Relaxed structures from a DFT study of these cases:
- N on Si's site with added H near the interface of Al2O3 on Si(001)
- N on Si's site near the interface of Al2O3 on Si(001)

They can include metastable forms and reference structures, such as a clean host or a free molecule. Learned potentials proposed many of the starting structures, and made any amorphous part.

A periodic cell (Al54H4NO93Si103, net moment 1 μB), relaxed in HSE06:
255
Lattice="10.8885 0 0 0 10.8885 0 0.0498 0.3116 31.9149" pbc="T T T"
O 1.448 4.256 0.094
O 4.037 7.115 0.14
Si 0.235 5.31 0.547
Si 5.111 5.944 0.541
Si 6.017 10.447 0.517
Si 8.385 2.6 0.561
Si 10.711 0.478 0.694
Si 2.566 3.211 0.733
Si 3.039 8.27 0.739
Si 7.752 8.796 0.686
Si 1.386 6.98 1.835
Si 6.887 1.36 1.861
Si 9.566 4.191 1.898
Si 6.808 7 1.862
Si 9.511 9.741 1.917
Si 1.439 1.578 1.993
Si 4.123 4.367 2.002
Si 4.316 9.702 2.014
Si 5.542 2.87 3.17
Si 8.216 5.625 3.184
Si 0.053 8.353 3.197
Si 2.861 0.187 3.256
Si 0.02 2.895 3.347
Si 2.729 5.691 3.334
Si 8.232 0.182 3.383
Si 5.554 8.303 3.393
Si 4.182 1.572 4.616
Si 6.879 4.25 4.568
Si 9.574 6.998 4.579
Si 1.441 9.71 4.576
Si 9.594 1.55 4.725
Si 1.402 4.282 4.667
Si 4.125 6.994 4.702
Si 6.9 9.679 4.725
Si 0.115 0.173 5.995
Si 5.516 0.198 6.01
Si 2.802 2.913 5.981
Si 8.224 2.948 6.018
Si 5.521 5.596 5.972
Si 0.044 5.662 5.988
Si 8.268 8.325 6.034
Si 2.771 8.38 6.009
Si 4.161 4.261 7.344
Si 1.474 1.541 7.369
Si 6.881 1.563 7.371
Si 9.591 4.319 7.379
Si 1.419 7.009 7.363
Si 6.875 6.959 7.36
Si 4.142 9.724 7.37
Si 9.636 9.716 7.351
Si 8.269 0.191 8.701
Si 0.085 2.924 8.687
Si 5.518 2.926 8.717
Si 2.809 5.635 8.69
Si 5.505 8.334 8.703
Si 0.084 8.384 8.726
Si 2.829 0.192 8.768
Si 8.246 5.672 8.773
Si 1.452 4.28 10.047
Si 6.898 9.693 10.035
Si 4.231 1.546 10.113
Si 9.621 1.571 10.066
Si 6.873 4.278 10.087
Si 4.156 6.97 10.093
Si 9.597 7.1 10.12
Si 1.432 9.72 10.108
Si 2.814 2.895 11.396
Si 8.228 2.906 11.428
Si 0.089 5.689 11.363
Si 2.783 8.334 11.438
Si 0.068 0.212 11.457
Si 5.667 0.193 11.452
Si 5.566 5.651 11.471
Si 8.234 8.468 11.532
Si 4.244 4.164 12.734
Si 9.575 4.362 12.668
Si 4.218 9.722 12.678
Si 1.445 1.576 12.788
Si 1.361 7.015 12.808
Si 7.177 1.378 12.92
Si 6.928 7.019 12.878
Si 9.429 10.037 12.929
N 8.516 0.491 13.784
Si 10.822 2.96 13.996
Si 2.814 5.512 14.016
Si 2.852 11.004 14.043
Si 5.49 8.411 14.119
Si 5.574 2.745 14.173
Si 8.29 5.588 14.216
Si 10.777 8.416 14.172
Si 9.351 1.461 15.114
Si 1.382 4.202 15.34
Si 4.143 6.943 15.288
Si 1.453 9.673 15.36
Si 6.855 4.175 15.515
Si 4.075 1.464 15.553
Si 9.557 6.991 15.678
Si 6.513 9.512 15.93
Si 0.33 0.59 16.252
Si 2.064 2.266 16.497
Si 5.672 5.817 16.647
Si 2.659 8.125 16.622
Si 0.477 5.824 16.738
Si 7.91 2.591 16.931
Si 5.494 0.385 17.125
O 1.542 7.018 17.14
Si 7.897 8.008 17.093
O 6.848 6.747 17.376
O 6.905 1.306 17.487
H 10.804 0.377 17.67
H 4.844 5.212 17.708
O 3.552 8.704 17.821
O 2.093 2.297 18.161
O 0.4 5.04 18.178
O 8.343 3.208 18.352
O 8.493 8.663 18.431
O 5.137 0.383 18.767
Al 0.996 3.605 19.218
O 1.388 10.027 19.235
Al 1.57 0.835 19.267
Al 6.989 0.843 19.399
Al 3.718 8.214 19.461
O 8.749 0.554 19.603
O 2.442 4.62 19.593
O 5.412 7.571 19.615
O 0.306 2.025 19.672
Al 1.123 6.023 19.733
O 5.337 4.695 19.788
O 7.91 5.534 19.836
Al 8.616 9.585 19.939
Al 7.706 3.699 20.048
Al 6.243 6.097 20.031
O 2.213 7.449 19.985
O 10.662 7.182 20.081
O 6.588 2.293 20.266
Al 0.818 8.763 20.333
O 6.878 10.114 20.295
Al 4.392 11.061 20.422
O 2.848 1.018 20.495
O 0.212 4.66 20.542
Al 9.811 1.537 20.621
Al 3.857 4.399 20.566
Al 9.104 6.576 20.689
O 4.253 9.363 20.697
O 10.134 9.59 20.82
Al 6.001 8.674 20.967
O 9.061 3.079 21.129
O 8.061 8.053 21.085
O 4.111 3 21.61
O 6.104 6.57 21.78
O 5.228 0.712 21.888
O 10.609 0.892 22.033
Al 2.774 1.893 22.038
Al 5.847 2.484 22.026
O 3.393 5.467 22.002
O 6.917 4.024 22.051
Al 10.439 4.401 22.137
O 1.363 9.18 22.097
O 9.073 5.646 22.222
O 1.502 3.112 22.362
Al 10.631 10.001 22.517
Al 4.649 6.431 22.744
O 6.196 9.11 22.726
O 7.355 1.639 22.876
Al 8.304 3.098 22.945
Al 8.201 8.407 22.88
Al 6.652 10.905 22.891
Al 2.165 4.623 22.981
O 0.71 5.581 23.042
Al 7.214 5.54 23.089
O 9.988 8.276 23.186
O 8.331 10.182 23.243
O 2.151 0.878 23.316
O 3.975 7.928 23.254
O 10.051 3.13 23.418
Al 2.42 8.736 23.39
Al 0.405 1.768 23.508
Al 10.901 6.965 23.941
O 5.286 2.708 23.956
O 5.478 5.543 23.983
O 7.645 7.119 23.951
O 10.726 10.803 24.238
O 7.955 4.324 24.303
Al 4.972 9.151 24.264
O 2.981 4.117 24.437
O 5.718 10.805 24.478
O 1.464 7.814 24.564
Al 4.75 4.176 24.701
O 3.191 9.735 24.693
Al 9.113 10.455 24.827
Al 2.146 0.42 25.07
Al 5.079 1.403 25.079
O 1.04 2.033 25.287
O 10.267 6.123 25.351
Al 8.872 5.043 25.584
Al 7.392 7.659 25.638
O 5.705 8.277 25.642
O 3.446 1.546 25.67
O 8.55 9.019 25.691
Al 2.331 3.117 25.845
O 8.528 0.571 26.181
Al 2 8.42 26.186
O 7.734 6.086 26.439
O 1.447 10.205 26.432
O 4.51 4.326 26.478
O 5.872 1.99 26.564
O 1.86 4.869 26.606
O 9.871 4.207 26.807
O 3.471 7.424 26.753
Al 0.28 5.729 26.915
Al 3.421 5.69 27.059
Al 7.352 1.351 27.187
O 0.798 7.505 27.171
Al 8.228 9.743 27.348
Al 5.199 8.105 27.421
O 2.773 2.858 27.711
Al 4.746 2.856 27.687
O 7.249 8.276 27.666
Al 0.421 10.851 27.744
O 9.941 9.719 27.931
Al 9.674 2.971 27.997
O 7.965 2.633 28.178
Al 7.625 6.58 28.163
O 7.061 10.871 28.229
O 10.625 1.515 28.331
O 5.661 6.529 28.254
O 4.704 9.412 28.397
O 9.438 6.891 28.54
Al 10.645 8.132 28.468
O 0.51 5.226 28.678
O 4.449 1.346 28.796
Al 1.914 4.194 28.783
O 3.337 5.261 28.831
O 1.806 10.95 28.937
Al 2.72 1.543 28.952
O 5.621 3.772 28.965
Al 5.469 10.74 29.142
O 7.973 5.219 29.287
Al 5.014 5.394 29.42
Al 7.306 3.631 29.538
Al 9.823 5.411 29.623
O 9.906 3.509 29.68
O 1.66 2.718 29.857
O 0.564 8.617 29.859
Al 10.877 2.088 30.171
Al 1.405 9.957 30.383
O 5.728 10.914 30.86
O 0.416 0.461 31.047
O 5.518 5.585 31.039
O 7.554 3.181 31.169
O 10.308 6.009 31.174
H 8.237 8.732 31.223
O 2.605 9.618 31.523
H 3.403 2.89 31.555
O 9.808 2.017 31.9

A periodic cell (Al54H4NO93Si103, charge -1), relaxed in HSE06:
255
Lattice="10.8885 0 0 0 10.8885 0 0.0498 0.3116 31.9149" pbc="T T T"
O 1.444 4.216 0.091
O 4.042 7.078 0.134
Si 5.119 5.909 0.542
Si 6.021 10.409 0.518
Si 8.382 2.57 0.562
Si 0.238 5.275 0.554
Si 10.715 0.447 0.689
Si 2.564 3.169 0.73
Si 3.044 8.232 0.74
Si 7.755 8.751 0.674
Si 1.399 6.934 1.841
Si 6.895 1.315 1.865
Si 9.573 4.148 1.905
Si 6.819 6.956 1.86
Si 9.526 9.687 1.897
Si 1.444 1.534 1.995
Si 4.131 4.319 1.993
Si 4.325 9.657 2.018
Si 5.544 2.824 3.175
Si 8.222 5.578 3.191
Si 0.062 8.303 3.2
Si 2.866 0.14 3.261
Si 2.741 5.637 3.336
Si 8.248 0.117 3.37
Si 0.026 2.843 3.353
Si 5.566 8.253 3.393
Si 4.189 1.519 4.623
Si 6.887 4.197 4.575
Si 9.588 6.94 4.588
Si 1.453 9.654 4.582
Si 9.605 1.475 4.716
Si 1.418 4.224 4.67
Si 4.143 6.936 4.7
Si 6.923 9.616 4.726
Si 0.123 0.108 6.006
Si 5.541 0.143 6.002
Si 2.807 2.854 6
Si 8.229 2.864 6.002
Si 5.532 5.545 5.986
Si 0.056 5.591 5.994
Si 2.796 8.322 6.007
Si 8.284 8.258 6.05
Si 1.479 1.471 7.388
Si 6.889 1.503 7.387
Si 4.177 4.202 7.357
Si 9.604 4.205 7.359
Si 1.443 6.944 7.351
Si 6.9 6.886 7.389
Si 4.183 9.666 7.359
Si 9.645 9.653 7.372
Si 8.277 0.136 8.726
Si 0.07 2.828 8.721
Si 5.523 2.865 8.744
Si 2.823 5.574 8.697
Si 0.11 8.302 8.718
Si 5.552 8.305 8.721
Si 2.87 0.125 8.754
Si 8.257 5.515 8.757
Si 1.46 4.196 10.039
Si 9.621 6.937 10.036
Si 4.237 1.486 10.139
Si 9.62 1.47 10.143
Si 4.202 6.918 10.069
Si 1.477 9.655 10.073
Si 6.94 9.653 10.1
Si 6.899 4.154 10.156
Si 2.788 2.825 11.421
Si 0.103 5.588 11.359
Si 2.826 8.271 11.406
Si 8.349 8.315 11.428
Si 5.681 0.184 11.523
Si 5.595 5.611 11.469
Si 0.079 10.933 11.455
Si 8.204 2.752 11.58
Si 4.193 4.191 12.707
Si 9.555 4.308 12.692
Si 4.21 9.694 12.666
Si 1.388 1.487 12.789
Si 1.437 6.92 12.756
Si 6.968 7.022 12.832
Si 9.507 9.752 12.859
Si 6.943 1.425 13.219
Si 10.731 2.85 14.022
Si 2.846 5.53 14.009
Si 0.022 8.303 14.034
Si 5.654 8.553 14.081
Si 2.86 10.992 14.051
Si 8.306 5.618 14.217
Si 5.44 2.929 14.256
N 7.705 0.682 14.695
Si 4.193 7.072 15.214
Si 1.343 4.182 15.3
Si 1.412 9.668 15.321
Si 9.177 1.528 15.388
Si 6.966 10.096 15.514
Si 4.014 1.518 15.567
Si 6.838 4.319 15.582
Si 9.66 7.037 15.608
Si 0.242 0.548 16.281
Si 1.976 2.255 16.48
Si 5.793 6.152 16.606
Si 2.668 8.165 16.577
Si 0.507 5.837 16.708
Si 8.116 8.404 16.845
Si 7.931 2.781 17.038
O 6.867 7.339 17.012
Si 5.57 0.519 17.066
O 1.629 6.982 17.11
O 6.887 1.508 17.562
H 10.883 0.29 17.734
O 3.551 8.741 17.791
H 5.162 5.685 17.856
O 2.039 2.329 18.148
O 0.403 5.079 18.17
O 8.576 8.938 18.298
O 8.339 3.364 18.475
O 5.173 0.395 18.718
Al 1.552 0.869 19.25
Al 0.986 3.637 19.2
O 1.416 10.055 19.263
Al 6.978 0.923 19.391
Al 3.701 8.265 19.43
O 8.74 0.654 19.617
O 2.433 4.643 19.594
O 5.408 7.617 19.604
O 0.308 2.066 19.711
Al 1.11 6.057 19.707
O 5.324 4.71 19.824
O 7.861 5.621 19.834
Al 8.63 9.688 19.892
Al 6.194 6.139 20.047
O 2.205 7.481 19.978
Al 7.649 3.78 20.117
O 10.645 7.224 20.064
O 6.562 2.337 20.306
Al 0.811 8.793 20.33
O 6.889 10.187 20.297
Al 4.403 0.22 20.373
O 2.858 1.07 20.462
O 0.206 4.699 20.539
Al 9.797 1.614 20.641
Al 3.833 4.421 20.577
Al 9.078 6.639 20.669
O 4.254 9.414 20.666
O 10.128 9.642 20.811
Al 6.004 8.741 20.93
O 8.042 8.116 21.046
O 9.049 3.152 21.174
O 4.091 3.036 21.637
O 6.085 6.6 21.791
O 5.204 0.743 21.882
Al 2.769 1.902 22.026
Al 5.825 2.513 22.038
O 3.366 5.498 22.01
O 10.566 0.937 22.06
O 6.903 4.064 22.057
Al 10.392 4.445 22.117
O 1.344 9.205 22.099
O 9.044 5.708 22.207
O 1.491 3.117 22.374
Al 10.616 10.037 22.513
Al 4.627 6.462 22.743
O 6.188 9.142 22.706
O 7.336 1.674 22.893
Al 8.176 8.446 22.853
Al 6.637 10.936 22.876
Al 8.291 3.129 22.967
Al 2.136 4.642 22.977
O 0.682 5.602 23.037
Al 7.195 5.584 23.084
O 3.959 7.965 23.247
O 9.964 8.303 23.172
O 2.139 0.888 23.305
O 8.316 10.213 23.252
O 10.04 3.184 23.439
Al 2.399 8.76 23.389
Al 0.403 1.827 23.495
Al 10.876 6.99 23.931
O 7.627 7.161 23.942
O 5.273 2.737 23.965
O 5.455 5.578 23.989
O 10.732 10.802 24.247
O 7.933 4.364 24.303
Al 4.959 9.175 24.255
O 2.959 4.145 24.439
O 5.695 10.828 24.465
O 1.445 7.829 24.558
Al 4.728 4.206 24.696
O 3.166 9.745 24.707
Al 9.113 10.467 24.829
Al 2.109 0.434 25.06
Al 5.059 1.422 25.074
O 1.025 2.056 25.279
O 10.255 6.143 25.35
Al 8.864 5.062 25.584
Al 7.383 7.683 25.632
O 5.696 8.305 25.638
O 3.424 1.558 25.659
O 8.547 9.034 25.7
Al 2.322 3.13 25.84
O 8.521 0.585 26.183
Al 1.992 8.44 26.175
O 7.726 6.11 26.436
O 1.429 10.22 26.438
O 4.498 4.34 26.476
O 5.856 1.995 26.562
O 1.849 4.877 26.614
O 3.462 7.435 26.748
O 9.858 4.219 26.808
Al 0.271 5.743 26.912
Al 3.411 5.702 27.06
Al 7.34 1.362 27.185
O 0.791 7.517 27.164
Al 5.19 8.118 27.416
Al 8.22 9.756 27.352
O 2.77 2.865 27.709
Al 4.737 2.865 27.686
O 7.238 8.29 27.67
Al 0.415 10.855 27.758
O 9.93 9.727 27.943
Al 9.667 2.978 27.998
O 7.956 2.643 28.176
Al 7.618 6.592 28.163
O 7.052 10.883 28.229
O 10.616 1.52 28.333
O 5.651 6.54 28.252
O 4.693 9.423 28.393
O 9.43 6.901 28.546
Al 10.638 8.139 28.465
O 0.5 5.237 28.676
O 4.444 1.355 28.801
Al 1.903 4.203 28.778
O 3.328 5.269 28.832
O 1.811 10.953 28.938
Al 2.715 1.551 28.953
O 5.616 3.779 28.957
Al 5.461 10.746 29.145
O 7.966 5.226 29.285
Al 5.008 5.4 29.417
Al 7.299 3.638 29.543
Al 9.818 5.416 29.629
O 9.9 3.513 29.68
O 1.647 2.724 29.846
O 0.572 8.619 29.846
Al 10.868 2.089 30.179
Al 1.419 9.95 30.383
O 5.725 10.896 30.862
O 0.43 0.453 31.039
O 5.529 5.564 31.031
O 7.556 3.167 31.167
O 10.313 5.994 31.183
H 8.222 8.687 31.204
H 3.391 2.845 31.544
O 2.61 9.581 31.522
O 9.806 1.988 31.887

A periodic cell (Al54H4NO93Si103, charge -1), relaxed in HSE06:
255
Lattice="10.8885 0 0 0 10.8885 0 0.0498 0.3116 31.9149" pbc="T T T"
O 1.464 4.263 0.086
O 4.063 7.124 0.132
Si 0.251 5.313 0.545
Si 5.132 5.948 0.538
Si 6.036 10.45 0.516
Si 8.4 2.604 0.56
Si 10.731 0.483 0.693
Si 2.585 3.217 0.72
Si 3.06 8.275 0.732
Si 7.775 8.801 0.678
Si 1.409 6.984 1.828
Si 6.908 1.362 1.859
Si 9.589 4.191 1.9
Si 6.835 7.003 1.855
Si 9.535 9.743 1.911
Si 1.464 1.583 1.987
Si 4.145 4.368 1.994
Si 4.338 9.704 2.012
Si 5.568 2.876 3.166
Si 8.244 5.632 3.184
Si 0.081 8.359 3.192
Si 2.888 0.195 3.255
Si 0.05 2.898 3.348
Si 2.756 5.696 3.327
Si 8.259 0.186 3.377
Si 5.584 8.308 3.389
Si 4.214 1.577 4.614
Si 6.908 4.254 4.566
Si 9.607 7.003 4.578
Si 1.47 9.714 4.573
Si 9.624 1.547 4.72
Si 1.436 4.289 4.664
Si 4.156 6.997 4.696
Si 6.933 9.683 4.723
Si 0.143 0.173 5.996
Si 5.554 0.206 6.009
Si 2.84 2.923 5.98
Si 8.26 2.95 6.01
Si 5.552 5.601 5.97
Si 0.083 5.671 5.988
Si 8.306 8.332 6.033
Si 2.805 8.386 6.003
Si 1.503 1.55 7.356
Si 6.923 1.568 7.371
Si 4.2 4.268 7.351
Si 9.631 4.318 7.368
Si 1.463 7.015 7.367
Si 6.913 6.963 7.353
Si 4.177 9.73 7.363
Si 9.68 9.708 7.366
Si 2.86 0.206 8.748
Si 8.312 0.195 8.703
Si 0.13 2.935 8.685
Si 5.568 2.94 8.721
Si 2.848 5.64 8.703
Si 5.538 8.334 8.693
Si 8.292 5.673 8.755
Si 0.137 8.379 8.75
Si 6.928 9.692 10.019
Si 4.248 1.566 10.087
Si 9.673 1.58 10.061
Si 1.49 4.287 10.065
Si 6.932 4.298 10.091
Si 4.201 6.975 10.103
Si 9.655 7.057 10.124
Si 1.493 9.738 10.116
Si 5.661 0.201 11.402
Si 2.859 2.911 11.411
Si 8.295 2.927 11.421
Si 0.118 5.645 11.425
Si 0.142 0.247 11.459
Si 5.622 5.664 11.485
Si 2.845 8.349 11.455
Si 8.281 8.438 11.481
Si 4.302 9.721 12.71
Si 7.174 1.388 12.819
Si 1.518 1.596 12.825
Si 4.299 4.182 12.752
Si 9.674 4.249 12.775
Si 1.404 7.04 12.806
Si 9.459 10.024 12.831
Si 7 7.031 12.889
N 8.451 0.422 13.605
Si 2.913 5.606 14.018
Si 2.909 11.005 14.047
Si 5.633 2.735 14.174
Si 0.028 2.836 14.202
Si 8.358 5.577 14.214
Si 5.686 8.529 14.178
Si 10.813 8.458 14.163
Si 1.499 4.272 15.322
Si 4.221 7.089 15.285
Si 8.644 0.555 15.405
Si 1.403 9.806 15.377
Si 6.904 4.19 15.511
Si 4.123 1.458 15.562
Si 9.602 7.011 15.666
Si 6.872 9.761 15.924
Si 0.139 0.826 15.982
Si 2.111 2.308 16.433
Si 5.706 5.872 16.616
Si 2.654 8.231 16.609
Si 0.536 5.864 16.698
Si 7.856 2.524 16.936
O 1.586 7.07 17.112
Si 7.953 8.041 17.096
Si 5.48 0.359 17.175
O 6.873 6.809 17.346
H 10.729 0.808 17.464
O 6.74 1.424 17.64
H 4.896 5.271 17.694
O 3.537 8.777 17.839
O 2.034 2.275 18.113
O 0.416 5.084 18.15
O 8.361 3.177 18.339
O 8.524 8.624 18.484
O 5.081 0.301 18.817
Al 1.522 0.835 19.21
Al 0.954 3.602 19.167
O 1.291 10.034 19.197
Al 3.703 8.198 19.449
Al 6.917 0.835 19.453
O 8.694 0.55 19.622
O 2.394 4.593 19.61
O 5.397 7.562 19.601
O 0.28 2.029 19.679
Al 1.087 6.017 19.715
O 5.282 4.689 19.791
O 7.875 5.51 19.833
Al 7.718 3.67 19.994
Al 6.207 6.076 20.021
O 2.184 7.445 19.962
Al 8.587 9.583 19.956
O 10.636 7.18 20.095
O 6.562 2.309 20.298
Al 0.777 8.762 20.311
O 6.854 10.098 20.354
Al 4.324 11.011 20.444
O 2.787 0.985 20.482
O 0.146 4.656 20.506
Al 9.783 1.528 20.615
Al 3.812 4.381 20.566
Al 9.074 6.561 20.678
O 4.213 9.312 20.738
O 10.1 9.585 20.841
Al 5.977 8.635 20.987
O 9.03 3.072 21.136
O 8.034 8.031 21.103
O 4.06 2.982 21.613
O 6.065 6.575 21.773
O 5.187 0.701 21.885
O 10.573 0.89 22.039
Al 2.713 1.878 22.011
Al 5.809 2.485 22.028
O 3.36 5.455 22.008
O 6.871 4.024 22.094
Al 10.399 4.381 22.112
O 1.342 9.176 22.088
O 9.039 5.638 22.221
O 1.453 3.105 22.363
Al 10.615 9.999 22.517
Al 4.617 6.42 22.741
O 6.163 9.092 22.747
O 7.316 1.629 22.887
Al 8.26 3.094 22.95
Al 8.187 8.398 22.883
Al 6.617 10.891 22.878
Al 2.13 4.611 22.979
O 0.676 5.568 23.026
Al 7.19 5.534 23.095
O 9.969 8.275 23.202
O 2.115 0.876 23.312
O 3.946 7.91 23.273
O 8.298 10.171 23.252
O 10.01 3.127 23.421
Al 2.395 8.723 23.379
Al 0.366 1.771 23.506
Al 10.879 6.952 23.931
O 5.248 2.705 23.96
O 5.448 5.55 23.991
O 7.625 7.112 23.958
O 10.704 10.798 24.243
O 7.928 4.321 24.324
Al 4.95 9.138 24.265
O 2.948 4.117 24.444
O 5.683 10.797 24.478
O 1.442 7.797 24.556
Al 4.722 4.177 24.696
O 3.154 9.72 24.697
Al 9.088 10.448 24.825
Al 2.109 0.413 25.06
Al 5.05 1.396 25.075
O 1.01 2.031 25.29
O 10.255 6.116 25.351
Al 8.857 5.042 25.588
Al 7.374 7.658 25.639
O 3.415 1.532 25.664
O 5.69 8.278 25.653
O 8.533 9.015 25.703
Al 2.311 3.102 25.842
O 8.51 0.568 26.182
Al 1.985 8.422 26.169
O 1.421 10.202 26.432
O 4.5 4.33 26.477
O 7.728 6.094 26.45
O 5.848 1.984 26.561
O 1.848 4.862 26.628
O 9.859 4.209 26.814
O 3.454 7.426 26.755
Al 0.267 5.733 26.914
Al 3.415 5.692 27.059
Al 7.333 1.353 27.182
O 0.782 7.508 27.164
Al 5.186 8.11 27.429
Al 8.214 9.745 27.354
O 2.77 2.854 27.704
Al 4.737 2.86 27.687
O 7.232 8.283 27.685
Al 0.408 10.852 27.746
O 9.926 9.722 27.941
Al 9.66 2.97 27.999
O 7.95 2.635 28.175
Al 7.616 6.588 28.171
O 7.047 10.877 28.23
O 10.611 1.515 28.334
O 5.647 6.531 28.255
O 4.691 9.415 28.408
Al 10.638 8.136 28.468
O 9.425 6.903 28.555
O 0.497 5.239 28.68
O 4.441 1.351 28.804
Al 1.9 4.202 28.76
O 3.329 5.261 28.831
O 1.802 10.955 28.929
Al 2.712 1.549 28.951
O 5.614 3.773 28.965
Al 5.46 10.745 29.148
O 7.965 5.222 29.289
Al 5.005 5.395 29.421
Al 7.299 3.634 29.54
Al 9.816 5.417 29.628
O 9.897 3.513 29.677
O 1.649 2.728 29.844
O 0.571 8.622 29.851
Al 10.872 2.094 30.172
Al 1.415 9.96 30.378
O 5.737 10.92 30.861
O 0.431 0.465 31.044
O 5.528 5.586 31.033
O 7.563 3.184 31.169
O 10.313 6.009 31.177
H 8.255 8.742 31.212
H 3.412 2.9 31.532
O 2.622 9.617 31.509
O 9.823 2.021 31.892
